Relaxed structures: LaAuZn2Ge

In LaAuZn2Ge, a fraction x of the Au atoms was replaced by Cu. Every composition used one cell of 10 atoms with 2 of these sites, and the atoms and the lattice relaxed.

LaAuZn2Ge (Fmm2), relaxed in PBEsol (our DFT code):
{"group": "Fmm2", "cell": {"a": 5.975, "b": 5.98, "c": 10.979}, "sites": [["Au", "4a", 0, 0, 0.371], ["Ge", "4a", 0, 0, 0.6016], ["La", "4a", 0, 0, 0.0004], ["Zn", "8b", 0.25, 0.25, 0.2374]]}

LaAuZn2Ge (Fmm2), relaxed in GAM (VASP):
{"group": "Fmm2", "cell": {"a": 6.092, "b": 6.098, "c": 11.588}, "sites": [["Au", "4a", 0, 0, 0.3717], ["Ge", "4a", 0, 0, 0.5952], ["La", "4a", 0, 0, 0.0137], ["Zn", "8b", 0.25, 0.25, 0.2336]]}

LaAuZn2Ge (Fmm2), relaxed in r2SCAN (our DFT code):
{"group": "Fmm2", "cell": {"a": 6.017, "b": 6.027, "c": 11.128}, "sites": [["Au", "4a", 0, 0, 0.3709], ["Ge", "4a", 0, 0, 0.602], ["La", "4a", 0, 0, 0.9985], ["Zn", "8b", 0.25, 0.25, 0.2381]]}

LaAuZn2Ge (Fmm2), relaxed in HSE06 (our DFT code):
{"group": "Fmm2", "cell": {"a": 6.016, "b": 6.024, "c": 11.28}, "sites": [["Au", "4a", 0, 0, 0.372], ["Ge", "4a", 0, 0, 0.5991], ["La", "4a", 0, 0, 0.0012], ["Zn", "8b", 0.25, 0.25, 0.2377]]}

LaAuZn2Ge (Fmm2), relaxed in HSE12s (our DFT code):
{"group": "Fmm2", "cell": {"a": 6.026, "b": 6.032, "c": 11.315}, "sites": [["Au", "4a", 0, 0, 0.3718], ["Ge", "4a", 0, 0, 0.5985], ["La", "4a", 0, 0, 0.0018], ["Zn", "8b", 0.25, 0.25, 0.2378]]}

La2CuAuZn4Ge2 (Amm2), relaxed in GAM (VASP):
{"group": "Amm2", "cell": {"a": 6.13, "b": 6.13, "c": 10.981}, "sites": [["Au", "2a", 0, 0, 0.6373], ["Cu", "2b", 0.5, 0, 0.1214], ["Ge", "2a", 0, 0, 0.4017], ["Ge", "2b", 0.5, 0, 0.9039], ["La", "2a", 0, 0, 0.9945], ["La", "2b", 0.5, 0, 0.503], ["Zn", "8f", 0.2637, 0.2372, 0.2607]]}

La2CuAuZn4Ge2 (Amm2), relaxed in HSE06 (our DFT code):
{"group": "Amm2", "cell": {"a": 6.012, "b": 6.023, "c": 10.934}, "sites": [["Au", "2a", 0, 0, 0.3657], ["Cu", "2b", 0.5, 0, 0.8746], ["Ge", "2a", 0, 0, 0.6011], ["Ge", "2b", 0.5, 0, 0.0946], ["La", "2a", 0, 0, 0.001], ["La", "2b", 0.5, 0, 0.4942], ["Zn", "8f", 0.2624, 0.241, 0.7411]]}

La2CuAuZn4Ge2 (Amm2), relaxed in HSE12s (our DFT code):
{"group": "Amm2", "cell": {"a": 5.997, "b": 6.005, "c": 11.086}, "sites": [["Au", "2a", 0, 0, 0.3683], ["Cu", "2b", 0.5, 0, 0.8746], ["Ge", "2a", 0, 0, 0.601], ["Ge", "2b", 0.5, 0, 0.0934], ["La", "2a", 0, 0, 0.0004], ["La", "2b", 0.5, 0, 0.4956], ["Zn", "8f", 0.261, 0.2433, 0.7405]]}

LaCuZn2Ge (Fmm2), relaxed in PBEsol (our DFT code):
{"group": "Fmm2", "cell": {"a": 5.904, "b": 5.917, "c": 10.431}, "sites": [["Cu", "4a", 0, 0, 0.3684], ["Ge", "4a", 0, 0, 0.5969], ["La", "4a", 0, 0, 0.9933], ["Zn", "8b", 0.25, 0.25, 0.2445]]}
